Relaxed structures from a DFT study of an O vacancy holding one H in amorphous In-Ga oxide (In:Ga = 1:2)

They can include metastable forms and reference structures, such as a clean host or a free molecule. Learned potentials proposed many of the starting structures, and made any amorphous part.

A periodic cell (Ga48HIn24O107, charge -1), relaxed in HSE06:
180
Lattice="13.1812 0 0 0 13.1812 0 0 0 13.1812" pbc="T T T"
O 5.843 10.735 0.021
Ga 8.188 0.601 0.23
O 7.996 8.595 0.207
In 3.668 10.838 0.239
In 1.18 8.695 0.324
O 2.883 4.463 0.426
O 1.535 1.86 0.504
O 7.817 5.296 0.657
Ga 9.654 8.768 0.904
O 8.494 12.11 0.904
Ga 4.849 0.606 1.003
O 8.673 2.18 1.039
In 11.773 6.621 0.999
O 5.244 7.366 0.974
In 6.909 3.411 1.101
O 3.292 12.773 1.066
O 1.671 10.574 1.419
Ga 10.448 11.837 1.385
Ga 6.854 11.367 1.454
In 7.234 7.091 1.586
O 4.895 2.313 1.675
Ga 0.708 12.121 1.664
In 10.727 2.2 1.862
O 9.463 7.277 1.985
O 12.24 11.366 1.973
O 12.595 8.202 2.097
O 10.032 10.113 2.111
Ga 2.518 4.775 2.218
O 2.114 8.065 2.202
Ga 1.268 2.003 2.296
O 12.757 2.818 2.347
O 4.155 10.073 2.299
O 5.713 12.592 2.307
O 10.422 0.186 2.43
O 0.765 5.517 2.373
O 11.159 5.24 2.521
O 7.242 10.039 2.572
In 4.273 7.762 2.804
O 1.071 0.271 2.936
Ga 12.123 9.828 2.987
O 2.509 3.1 3.078
O 6.685 3.57 3.134
Ga 12.684 4.438 3.226
O 3.644 5.778 3.225
Ga 2.337 9.934 3.159
Ga 0.77 7.353 3.28
O 6.255 7.404 3.407
Ga 4.67 11.472 3.409
Ga 9.939 6.263 3.501
Ga 8.708 10.194 3.596
In 4.827 2.644 3.679
O 10.275 2.414 3.899
O 0.608 9.847 3.913
Ga 9.641 0.453 4.119
O 8.308 5.726 4.104
O 2.932 11.655 4.067
O 7.939 1.156 4.232
O 3.326 8.846 4.398
In 8.191 3.409 4.475
O 11.17 10.006 4.546
O 8.803 11.795 4.511
O 8.732 8.622 4.569
Ga 1.754 12.949 4.627
Ga 7.467 7.266 4.725
H 1.467 5.131 4.768
O 5.883 11.419 4.793
O 5.141 0.878 4.867
O 10.843 6.988 4.872
Ga 6.806 13.094 4.907
O 12.427 4.487 5.028
O 4.609 3.873 5.291
In 3.081 5.246 5.323
In 12.834 6.639 5.549
Ga 11.266 3.099 5.573
Ga 10.41 8.639 5.622
O 0.342 12.288 5.573
O 2.448 1.115 5.692
O 12.729 1.867 5.71
O 10.403 0.261 5.822
O 9.65 4.013 5.797
In 13.006 10.256 5.876
Ga 3.139 8.707 6.173
Ga 12.183 0.118 6.325
O 7.271 3.242 6.435
O 3.769 6.938 6.378
Ga 4.092 0.759 6.463
O 6.888 7.544 6.484
O 12.095 8.489 6.523
In 9.387 11.73 6.648
O 7.301 12.678 6.723
Ga 5.531 3.576 6.843
O 1.626 9.521 6.806
In 5.664 11.044 6.801
In 1.152 2.525 6.874
O 9.371 9.62 6.899
O 2.279 4.252 7.086
O 11.565 11.394 7.143
O 4.503 9.373 7.245
Ga 5.368 6.821 7.319
Ga 8.931 3.4 7.404
O 5.052 1.937 7.498
O 4.339 12.434 7.496
O 10.862 2.873 7.567
O 0.111 6.472 7.617
Ga 8.016 8.675 7.665
O 5.207 5.046 7.872
O 12.243 0.636 8.11
O 10.376 7.224 8.077
O 7.09 10.246 8.128
In 6.831 1.013 8.234
O 8.789 1.663 8.175
Ga 1.223 5.179 8.302
Ga 12.097 7.813 8.352
O 1.98 1.51 8.498
Ga 10.466 1.036 8.635
O 0.204 3.646 8.568
Ga 1.419 9.896 8.645
O 8.516 4.616 8.755
O 12.8 9.602 8.851
O 1.774 11.699 8.901
Ga 11.665 3.561 9.044
O 7.953 7.521 9.02
Ga 11.556 11.06 9.002
O 9.935 12.389 9.01
O 5.157 7.377 9.086
Ga 4.286 8.997 9.111
Ga 9.479 6.196 9.255
In 0.614 0.168 9.384
O 2.578 8.904 9.554
O 2.19 5.712 9.72
Ga 6.731 11.106 9.73
In 3.646 12.127 9.683
O 6.628 2.479 9.791
O 10.957 5.019 9.823
In 4.277 5.355 9.831
O 6.634 12.896 9.843
O 4.982 10.527 9.892
O 4.155 0.898 9.988
Ga 2.792 2.102 10.049
O 11.077 2.086 10.151
Ga 7.504 3.984 10.205
O 12.151 7.545 10.292
Ga 6.928 7.013 10.429
O 10.631 10.131 10.388
O 12.423 12.149 10.377
O 6.277 5.311 10.524
O 3.408 3.598 10.926
O 1.366 1.271 11.093
O 8.702 6.401 11.055
O 7.86 10.608 11.086
In 9.572 11.857 11.081
In 5.757 1.327 11.251
In 12.144 5.785 11.302
Ga 11.682 8.955 11.349
O 5.997 8.229 11.496
Ga 9.992 2.227 11.648
O 8.774 3.62 11.586
O 0.293 4.229 11.597
O 3.831 6.271 11.698
O 3.001 11.986 11.721
O 9.042 0.636 11.754
In 1.968 5.444 11.885
Ga 12.648 11.602 12.127
O 13.122 9.824 12.174
Ga 6.937 9.587 12.309
In 0.062 2.371 12.387
O 5.864 3.306 12.511
Ga 9.041 5.283 12.466
Ga 4.482 7.691 12.548
O 3.935 1.431 12.561
Ga 2.354 0.317 12.66
Ga 4.049 3.269 12.815
O 0.412 6.778 12.81
O 3.149 8.931 12.753
O 10.883 11.759 12.754
O 10.833 5.344 12.851
O 10.932 8.248 12.908
O 11.284 2.201 12.994
O 6.395 0.496 13.057
O 0.519 12.736 13.105

A periodic cell (Ga48HIn24O107, charge +1), relaxed in r2SCAN:
180
Lattice="13.1812 0 0 0 13.1812 0 0 0 13.1812" pbc="T T T"
O 5.881 10.737 0.01
O 8.101 8.626 0.101
Ga 8.184 0.612 0.248
O 2.87 4.553 0.349
In 1.246 8.746 0.251
In 3.714 10.903 0.257
O 1.505 1.963 0.619
O 7.873 5.378 0.663
O 5.218 7.365 0.93
Ga 9.751 8.798 0.852
O 8.519 12.123 0.931
O 8.673 2.199 1.049
In 12.063 6.525 0.992
Ga 4.882 0.669 1.119
In 6.951 3.497 1.116
O 3.322 12.84 1.133
O 1.689 10.637 1.405
Ga 10.473 11.923 1.416
In 7.219 7.232 1.508
Ga 6.878 11.339 1.46
Ga 0.746 12.198 1.678
O 5.16 2.282 1.935
In 10.636 2.267 1.901
O 9.34 7.424 2.012
O 12.264 11.472 2.011
Ga 2.331 4.846 2.075
O 0.558 5.556 2.12
O 2.104 8.095 2.126
O 10.097 10.151 2.098
O 12.521 8.211 2.155
O 4.184 10.077 2.289
Ga 1.107 2.076 2.402
O 5.763 12.538 2.371
O 10.368 0.256 2.518
O 12.563 2.814 2.462
O 7.314 9.936 2.501
O 11.103 5.21 2.563
In 4.249 7.792 2.762
Ga 12.113 9.882 2.944
O 1.089 0.319 2.987
Ga 2.35 9.963 3.119
O 7.066 3.732 3.163
O 3.441 5.814 3.18
O 1.928 3.471 3.27
Ga 12.72 4.483 3.277
Ga 9.96 6.397 3.342
O 6.242 7.332 3.393
Ga 0.813 7.491 3.416
Ga 8.759 10.211 3.543
Ga 4.694 11.443 3.468
In 5.771 2.245 3.893
O 0.617 9.774 3.885
O 10.141 2.47 4.101
O 2.942 11.627 4.082
Ga 9.521 0.495 4.174
O 7.739 1.061 4.218
O 8.524 5.945 4.351
H 11.991 7.297 4.422
O 3.316 8.848 4.372
O 11.187 10.11 4.54
O 8.712 11.793 4.527
In 8.499 3.842 4.567
O 8.812 8.684 4.608
Ga 1.786 12.936 4.645
O 11.054 7.108 4.707
Ga 7.447 7.421 4.715
O 5.923 11.114 4.821
O 5.207 0.518 4.944
Ga 6.929 12.746 4.946
O 12.47 4.391 5.105
In 3.258 5.033 5.072
O 4.829 3.673 5.165
O 12.757 1.702 5.629
Ga 11.335 2.908 5.588
O 0.401 12.216 5.599
O 2.518 1.082 5.712
Ga 10.404 8.862 5.679
O 10.368 0.254 5.847
In 13.07 10.186 5.87
O 9.982 4.335 6.052
Ga 3.068 8.571 6.127
O 3.749 6.804 6.235
Ga 12.178 13.164 6.332
O 7.491 3.35 6.357
In 11.551 5.821 6.408
Ga 4.161 0.716 6.495
O 6.858 7.61 6.468
O 2.08 4.333 6.595
O 11.988 8.531 6.574
In 1.179 2.437 6.764
Ga 5.701 3.58 6.781
O 1.627 9.45 6.84
In 5.54 10.922 6.831
In 9.365 11.766 6.805
O 7.327 12.559 6.814
O 9.34 9.646 7.021
O 11.572 11.374 7.147
Ga 5.312 6.85 7.24
O 4.426 9.213 7.254
O 5.203 1.935 7.428
Ga 9.022 3.374 7.499
O 10.906 2.737 7.582
O 4.379 12.426 7.592
O 13.147 6.422 7.67
Ga 7.933 8.68 7.68
O 5.27 5.038 7.771
O 10.457 6.917 7.844
O 12.299 0.592 8.102
Ga 1.27 5.201 8.059
O 8.798 1.635 8.221
O 6.969 10.169 8.177
In 6.849 0.934 8.308
O 0.23 3.658 8.323
Ga 12.134 7.904 8.351
O 2.018 1.571 8.488
Ga 10.513 1.007 8.642
Ga 1.476 9.897 8.675
O 8.528 4.574 8.806
O 12.847 9.631 8.897
O 1.827 11.696 8.935
O 5.222 7.351 9.041
O 8.106 7.507 9.019
Ga 11.603 11.095 9.029
O 9.939 12.388 9.002
Ga 11.792 3.463 9.07
Ga 4.256 8.923 9.156
Ga 9.525 6.127 9.252
In 0.675 0.185 9.406
O 2.304 5.62 9.461
O 2.54 8.794 9.588
O 11.023 4.952 9.744
In 3.698 12.165 9.744
O 6.647 2.456 9.841
In 4.388 5.364 9.751
Ga 6.674 11.064 9.762
O 4.928 10.467 9.943
O 6.548 12.852 9.917
O 4.165 0.973 10.021
Ga 2.795 2.162 10.056
O 11.148 2.043 10.171
O 11.892 7.575 10.213
Ga 7.536 3.947 10.284
Ga 7.043 7.012 10.436
O 10.644 10.173 10.394
O 12.441 12.2 10.394
O 6.348 5.323 10.533
O 3.432 3.671 10.906
O 7.888 10.602 11.046
O 1.408 1.336 11.129
O 8.813 6.388 11.056
In 9.575 11.874 11.11
In 12.137 5.819 11.242
In 5.75 1.334 11.321
O 0.3 4.218 11.421
Ga 11.682 8.993 11.362
O 6.055 8.217 11.466
O 8.831 3.631 11.635
O 3.828 6.341 11.564
Ga 10.03 2.219 11.666
In 1.985 5.461 11.683
O 9.021 0.656 11.752
O 3.052 12.091 11.774
O 13.149 9.869 12.14
Ga 12.678 11.658 12.149
Ga 6.971 9.603 12.278
In 0.068 2.423 12.419
O 5.888 3.376 12.535
Ga 9.13 5.307 12.51
Ga 4.491 7.724 12.481
O 0.485 6.824 12.614
Ga 2.386 0.413 12.735
O 3.95 1.555 12.693
Ga 4.068 3.404 12.735
O 3.207 9.009 12.689
O 10.91 11.804 12.783
O 10.935 5.332 12.874
O 11.036 8.206 12.916
O 11.291 2.2 13.023
O 6.387 0.491 13.113
O 0.548 12.817 13.117

A periodic cell (Ga48HIn24O107, charge +1), relaxed in HSE06:
180
Lattice="13.1812 0 0 0 13.1812 0 0 0 13.1812" pbc="T T T"
O 5.882 10.732 0.011
O 8.083 8.635 0.121
Ga 8.181 0.608 0.233
O 2.875 4.553 0.347
In 1.259 8.753 0.253
In 3.72 10.908 0.261
O 1.477 1.948 0.621
O 7.875 5.372 0.654
O 5.209 7.36 0.928
Ga 9.738 8.792 0.864
O 8.512 12.129 0.926
O 8.684 2.19 1.038
In 12.086 6.536 0.987
Ga 4.887 0.673 1.117
In 6.967 3.488 1.119
O 3.332 12.843 1.123
O 1.694 10.638 1.411
Ga 10.467 11.912 1.413
In 7.206 7.213 1.494
Ga 6.876 11.345 1.458
Ga 0.742 12.189 1.682
In 10.639 2.231 1.896
O 5.193 2.27 1.942
O 9.305 7.432 2.025
O 12.259 11.466 2.008
Ga 2.325 4.832 2.075
O 0.552 5.519 2.091
O 2.105 8.099 2.121
O 10.082 10.153 2.098
O 12.521 8.215 2.152
O 4.183 10.076 2.29
Ga 1.089 2.068 2.404
O 5.753 12.535 2.361
O 10.361 0.243 2.521
O 12.543 2.808 2.475
O 7.302 9.969 2.524
O 11.107 5.255 2.552
In 4.242 7.783 2.757
Ga 12.125 9.88 2.944
O 1.087 0.31 2.991
Ga 2.355 9.963 3.117
O 1.944 3.444 3.248
O 7.095 3.71 3.162
O 3.424 5.809 3.187
Ga 12.695 4.492 3.26
Ga 9.959 6.419 3.344
O 6.243 7.332 3.378
Ga 0.825 7.497 3.434
Ga 8.754 10.214 3.549
Ga 4.698 11.439 3.463
In 5.784 2.252 3.894
O 0.623 9.789 3.887
O 10.14 2.471 4.104
O 2.948 11.631 4.077
Ga 9.523 0.487 4.182
O 7.747 1.048 4.224
O 8.528 5.944 4.348
H 11.976 7.303 4.431
O 3.314 8.838 4.362
O 11.198 10.098 4.537
O 8.72 11.785 4.545
In 8.512 3.85 4.573
O 8.812 8.682 4.606
O 11.05 7.112 4.719
Ga 7.447 7.419 4.702
Ga 1.786 12.929 4.653
O 5.91 11.141 4.837
O 5.227 0.545 4.955
Ga 6.934 12.752 4.967
O 12.448 4.4 5.086
In 3.269 5.037 5.078
O 4.837 3.679 5.164
Ga 11.34 2.91 5.584
O 0.396 12.214 5.606
O 2.52 1.064 5.736
O 12.764 1.712 5.658
Ga 10.401 8.873 5.682
O 10.38 0.241 5.843
In 13.066 10.185 5.864
O 9.988 4.334 6.059
Ga 3.066 8.575 6.118
O 3.75 6.809 6.229
Ga 12.181 13.166 6.344
O 7.496 3.372 6.351
In 11.55 5.822 6.405
Ga 4.177 0.718 6.497
O 6.852 7.604 6.457
O 2.072 4.336 6.582
O 11.977 8.546 6.583
In 1.191 2.44 6.773
Ga 5.707 3.58 6.779
O 1.625 9.46 6.829
In 5.536 10.929 6.837
In 9.373 11.765 6.803
O 7.342 12.556 6.827
O 9.319 9.649 7.009
Ga 5.311 6.84 7.232
O 4.419 9.228 7.237
O 11.563 11.374 7.156
O 5.229 1.933 7.43
Ga 9.021 3.368 7.496
O 10.899 2.729 7.578
O 4.385 12.429 7.592
O 13.147 6.425 7.652
Ga 7.92 8.676 7.673
O 5.254 5.035 7.765
O 10.471 6.905 7.853
O 12.293 0.58 8.115
Ga 1.264 5.203 8.051
O 8.797 1.627 8.203
O 6.953 10.16 8.175
In 6.86 0.929 8.32
O 0.213 3.672 8.304
Ga 12.14 7.902 8.351
O 1.991 1.592 8.511
Ga 10.508 1.003 8.648
Ga 1.475 9.909 8.664
O 8.537 4.557 8.814
O 12.851 9.631 8.891
O 1.836 11.705 8.947
O 5.208 7.353 9.025
O 8.098 7.495 9.005
Ga 11.609 11.094 9.035
O 9.942 12.388 9.016
Ga 11.78 3.462 9.056
Ga 4.255 8.931 9.132
Ga 9.524 6.116 9.247
In 0.675 0.184 9.409
O 2.296 5.602 9.46
O 2.543 8.809 9.564
O 11.032 4.953 9.747
In 4.375 5.378 9.745
Ga 6.671 11.063 9.757
In 3.701 12.164 9.754
O 6.674 2.434 9.869
O 4.925 10.469 9.926
O 6.529 12.847 9.908
O 4.151 0.969 10.032
Ga 2.785 2.16 10.074
O 11.134 2.052 10.163
O 11.914 7.576 10.22
Ga 7.536 3.944 10.29
Ga 7.041 7.002 10.427
O 10.658 10.176 10.406
O 12.46 12.187 10.395
O 6.339 5.317 10.507
O 3.438 3.672 10.903
O 8.803 6.376 11.045
O 7.882 10.612 11.046
O 1.396 1.336 11.136
In 9.581 11.865 11.112
In 12.141 5.82 11.24
In 5.732 1.335 11.321
O 0.308 4.236 11.445
Ga 11.684 8.986 11.374
O 6.063 8.207 11.466
O 8.842 3.634 11.634
O 3.817 6.352 11.555
Ga 10.034 2.216 11.669
In 1.988 5.468 11.691
O 9.042 0.646 11.755
O 3.07 12.095 11.779
O 13.143 9.862 12.159
Ga 12.678 11.651 12.152
Ga 6.97 9.602 12.275
In 0.074 2.44 12.42
Ga 9.137 5.308 12.505
Ga 4.491 7.726 12.478
O 5.889 3.378 12.555
O 0.494 6.836 12.613
Ga 2.386 0.408 12.74
O 3.942 1.567 12.698
Ga 4.072 3.413 12.729
O 3.214 9.016 12.696
O 10.911 11.807 12.781
O 10.939 5.367 12.867
O 11.02 8.214 12.924
O 11.302 2.213 13.018
O 6.384 0.5 13.1
O 0.559 12.792 13.12

A periodic cell (Ga48HIn24O107, charge +1), relaxed in r2SCAN:
180
Lattice="13.1812 0 0 0 13.1812 0 0 0 13.1812" pbc="T T T"
O 8.086 8.607 0.121
Ga 8.187 0.618 0.228
In 3.695 10.89 0.229
O 2.853 4.546 0.344
In 1.238 8.719 0.288
O 1.501 1.958 0.593
O 7.845 5.359 0.652
O 5.224 7.354 0.917
Ga 9.722 8.796 0.9
O 8.515 12.129 0.905
O 8.672 2.204 1.032
Ga 4.856 0.672 1.101
In 6.928 3.48 1.098
In 12.014 6.542 1.055
O 3.302 12.833 1.099
O 1.687 10.633 1.389
Ga 6.844 11.386 1.396
Ga 10.468 11.911 1.416
In 7.222 7.19 1.525
Ga 0.74 12.188 1.67
O 5.114 2.29 1.914
In 10.632 2.265 1.892
O 9.351 7.403 2.045
O 12.257 11.451 1.997
Ga 2.332 4.844 2.08
O 10.061 10.162 2.131
O 0.566 5.602 2.205
O 2.115 8.106 2.161
O 12.567 8.205 2.21
O 4.185 10.089 2.252
O 5.743 12.562 2.348
Ga 1.095 2.086 2.372
O 12.555 2.845 2.44
O 10.37 0.253 2.509
O 7.235 9.985 2.453
O 11.096 5.254 2.627
In 4.247 7.804 2.741
O 1.073 0.328 2.964
Ga 12.143 9.875 2.967
O 7.037 3.708 3.141
Ga 2.363 9.972 3.11
O 3.464 5.809 3.162
O 1.939 3.453 3.251
Ga 12.693 4.494 3.303
O 6.219 7.358 3.384
Ga 4.716 11.426 3.449
Ga 9.988 6.464 3.461
Ga 0.833 7.422 3.463
Ga 8.657 10.247 3.508
In 5.726 2.254 3.875
O 0.646 9.891 3.891
O 10.137 2.469 4.096
O 2.969 11.663 4.057
Ga 9.526 0.498 4.168
O 7.748 1.07 4.205
O 8.444 5.929 4.294
O 3.388 8.915 4.367
In 8.469 3.837 4.545
O 8.72 11.798 4.526
O 8.73 8.746 4.577
O 11.25 10.124 4.58
Ga 1.832 12.988 4.606
Ga 7.426 7.422 4.703
O 5.946 11.133 4.81
O 10.942 7.133 4.867
O 5.223 0.536 4.952
Ga 6.936 12.773 4.952
O 12.461 4.378 5.128
In 3.256 5.067 5.068
O 4.815 3.687 5.162
Ga 10.412 8.79 5.549
O 12.754 1.73 5.626
Ga 11.317 2.91 5.588
O 0.465 12.334 5.638
O 2.552 1.134 5.68
O 10.38 0.232 5.842
In 13.124 10.346 5.837
O 9.936 4.323 6.04
H 12.755 7.943 6.083
Ga 3.089 8.594 6.103
O 3.768 6.827 6.227
Ga 12.187 0.037 6.342
O 7.477 3.334 6.353
In 11.465 5.797 6.379
Ga 4.166 0.723 6.496
O 6.881 7.609 6.471
O 2.089 4.348 6.594
O 12.163 8.556 6.558
In 1.19 2.455 6.747
Ga 5.689 3.577 6.775
O 1.624 9.458 6.81
In 5.579 10.918 6.825
In 9.399 11.712 6.768
O 7.356 12.553 6.808
O 9.47 9.566 6.993
Ga 5.33 6.852 7.234
O 4.443 9.226 7.245
O 11.634 11.375 7.158
O 5.2 1.937 7.438
Ga 9.005 3.362 7.494
O 10.895 2.749 7.574
O 13.142 6.431 7.606
O 4.396 12.42 7.573
Ga 8.004 8.663 7.654
O 5.265 5.04 7.765
O 10.521 6.959 7.906
Ga 1.259 5.205 8.046
O 12.29 0.617 8.114
O 7.061 10.176 8.139
O 8.799 1.624 8.223
In 6.851 0.922 8.3
O 0.23 3.661 8.319
O 2.018 1.559 8.464
Ga 12.168 7.833 8.457
Ga 10.502 0.99 8.65
Ga 1.47 9.876 8.653
O 8.544 4.576 8.803
O 12.838 9.575 8.9
O 1.827 11.674 8.905
O 5.232 7.348 9.036
O 8.124 7.495 9.008
Ga 11.608 11.064 9.041
O 9.954 12.352 8.992
Ga 11.79 3.458 9.062
Ga 4.26 8.915 9.137
Ga 9.539 6.126 9.276
In 0.681 0.165 9.385
O 2.282 5.633 9.457
O 2.542 8.781 9.562
In 4.374 5.361 9.74
Ga 6.707 11.045 9.74
In 3.706 12.149 9.716
O 6.656 2.445 9.833
O 11.04 4.954 9.757
O 4.954 10.46 9.89
O 6.559 12.834 9.906
O 4.166 0.958 10.002
Ga 2.794 2.149 10.035
O 11.142 2.041 10.166
Ga 7.532 3.944 10.271
O 11.94 7.54 10.302
Ga 7.034 7.009 10.413
O 10.655 10.143 10.411
O 12.46 12.168 10.384
O 6.344 5.318 10.514
O 3.42 3.663 10.887
O 7.898 10.572 11.041
O 1.406 1.315 11.103
O 8.811 6.389 11.063
In 9.574 11.853 11.112
In 5.745 1.326 11.307
In 12.126 5.769 11.313
O 0.304 4.192 11.423
Ga 11.678 8.977 11.417
O 6.051 8.21 11.453
O 8.827 3.63 11.625
O 3.823 6.326 11.556
O 9.02 0.648 11.73
Ga 10.021 2.215 11.657
In 1.974 5.458 11.685
O 3.038 12.073 11.738
Ga 12.68 11.64 12.149
O 13.152 9.852 12.164
Ga 6.969 9.584 12.281
In 0.057 2.387 12.397
O 5.87 3.368 12.516
Ga 9.111 5.3 12.516
Ga 4.49 7.708 12.474
Ga 2.378 0.397 12.708
O 3.939 1.545 12.664
Ga 4.048 3.395 12.724
O 0.472 6.789 12.673
O 3.193 8.982 12.687
O 10.909 11.792 12.778
O 10.907 5.319 12.929
O 11.282 2.188 13.013
O 11.028 8.213 12.978
O 6.384 0.499 13.109
O 5.864 10.755 13.131
O 0.537 12.815 13.107

A periodic cell (Ga48HIn24O107, charge +1), relaxed in HSE06:
180
Lattice="13.1812 0 0 0 13.1812 0 0 0 13.1812" pbc="T T T"
O 8.071 8.617 0.137
Ga 8.182 0.616 0.213
In 3.702 10.896 0.232
O 2.858 4.548 0.344
In 1.256 8.727 0.286
O 1.473 1.944 0.597
O 7.848 5.356 0.645
O 5.214 7.35 0.916
Ga 9.71 8.788 0.91
O 8.509 12.135 0.9
O 8.681 2.195 1.02
In 12.043 6.554 1.048
Ga 4.862 0.676 1.1
In 6.945 3.475 1.104
O 3.314 12.836 1.089
O 1.693 10.635 1.392
Ga 6.844 11.39 1.395
Ga 10.463 11.901 1.413
In 7.207 7.178 1.511
Ga 0.735 12.179 1.675
In 10.633 2.232 1.887
O 5.146 2.28 1.923
O 12.251 11.445 1.995
Ga 2.325 4.832 2.081
O 9.312 7.415 2.06
O 10.045 10.165 2.127
O 0.561 5.57 2.178
O 2.115 8.11 2.154
O 12.567 8.209 2.209
O 4.184 10.09 2.253
O 5.735 12.56 2.337
Ga 1.077 2.077 2.375
O 10.364 0.242 2.511
O 12.535 2.837 2.452
O 7.224 10.015 2.476
O 11.101 5.297 2.611
In 4.239 7.794 2.737
O 1.075 0.32 2.969
Ga 12.156 9.872 2.966
O 7.068 3.684 3.143
Ga 2.368 9.972 3.105
O 1.949 3.429 3.229
O 3.444 5.805 3.172
Ga 12.672 4.503 3.285
O 6.218 7.353 3.369
Ga 4.722 11.424 3.443
Ga 9.983 6.48 3.457
Ga 0.844 7.429 3.489
Ga 8.655 10.247 3.513
In 5.738 2.261 3.877
O 0.651 9.913 3.889
O 10.137 2.47 4.1
O 2.976 11.667 4.053
Ga 9.529 0.492 4.175
O 7.758 1.055 4.214
O 8.448 5.926 4.294
O 3.385 8.906 4.356
O 8.729 11.789 4.542
In 8.481 3.846 4.554
O 8.724 8.745 4.576
O 11.258 10.109 4.574
Ga 1.833 12.979 4.614
Ga 7.424 7.418 4.69
O 5.932 11.158 4.825
O 10.921 7.133 4.878
O 5.243 0.562 4.962
Ga 6.943 12.776 4.972
O 12.439 4.389 5.107
In 3.267 5.071 5.076
O 4.821 3.69 5.164
Ga 11.322 2.915 5.585
Ga 10.407 8.794 5.55
O 0.454 12.331 5.635
O 2.553 1.113 5.708
O 12.763 1.742 5.657
O 10.393 0.22 5.836
In 13.116 10.347 5.829
O 9.945 4.323 6.05
H 12.75 7.95 6.081
Ga 3.081 8.598 6.092
O 3.765 6.832 6.221
O 7.483 3.358 6.35
Ga 12.192 0.043 6.351
In 11.466 5.804 6.37
Ga 4.184 0.723 6.498
O 6.872 7.6 6.459
O 2.079 4.351 6.581
O 12.16 8.558 6.556
In 1.204 2.457 6.759
Ga 5.696 3.577 6.775
O 1.62 9.473 6.799
In 5.572 10.922 6.827
In 9.41 11.709 6.758
O 7.373 12.546 6.82
O 9.449 9.566 6.982
Ga 5.326 6.843 7.227
O 4.433 9.238 7.228
O 11.625 11.37 7.162
O 5.229 1.932 7.44
Ga 9.006 3.358 7.492
O 10.89 2.74 7.57
O 13.138 6.431 7.598
Ga 7.988 8.657 7.647
O 4.403 12.421 7.574
O 5.247 5.037 7.758
O 10.531 6.948 7.915
Ga 1.252 5.207 8.04
O 12.286 0.6 8.126
O 7.039 10.163 8.136
O 8.801 1.617 8.206
In 6.865 0.915 8.312
O 0.216 3.672 8.306
O 1.993 1.578 8.49
Ga 12.171 7.829 8.459
Ga 1.467 9.889 8.64
Ga 10.499 0.986 8.656
O 8.553 4.56 8.812
O 12.839 9.574 8.891
O 1.835 11.683 8.918
Ga 11.779 3.459 9.049
O 5.216 7.35 9.021
O 8.116 7.484 8.995
Ga 11.612 11.064 9.046
O 9.96 12.353 9.008
Ga 4.256 8.923 9.114
Ga 9.538 6.116 9.271
In 0.681 0.164 9.391
O 2.276 5.616 9.456
O 2.543 8.793 9.537
In 4.362 5.374 9.735
Ga 6.702 11.044 9.732
In 3.709 12.149 9.726
O 11.048 4.955 9.76
O 6.684 2.423 9.861
O 4.95 10.461 9.875
O 6.541 12.828 9.896
O 4.153 0.956 10.013
Ga 2.786 2.147 10.056
O 11.129 2.05 10.158
Ga 7.534 3.941 10.279
O 11.955 7.542 10.308
Ga 7.035 6.999 10.406
O 10.668 10.146 10.424
O 12.479 12.155 10.385
O 6.335 5.312 10.488
O 3.426 3.664 10.885
O 7.893 10.583 11.038
O 1.393 1.317 11.112
O 8.801 6.377 11.053
In 9.58 11.845 11.113
In 5.728 1.33 11.308
In 12.129 5.772 11.309
O 0.311 4.212 11.449
Ga 11.679 8.97 11.429
O 3.813 6.338 11.548
O 6.061 8.2 11.453
O 8.838 3.634 11.625
O 9.04 0.639 11.734
Ga 10.025 2.214 11.66
In 1.978 5.466 11.694
O 3.055 12.079 11.744
O 13.146 9.846 12.183
Ga 12.68 11.633 12.152
Ga 6.97 9.584 12.275
In 0.063 2.405 12.399
O 5.871 3.372 12.538
Ga 9.12 5.302 12.514
Ga 4.491 7.712 12.471
Ga 2.377 0.393 12.714
O 3.931 1.558 12.671
Ga 4.053 3.406 12.719
O 0.483 6.804 12.668
O 3.202 8.992 12.689
O 10.91 11.796 12.776
O 10.913 5.355 12.92
O 11.294 2.201 13.007
O 11.016 8.218 12.986
O 6.381 0.508 13.094
O 5.868 10.749 13.133
O 0.549 12.79 13.111
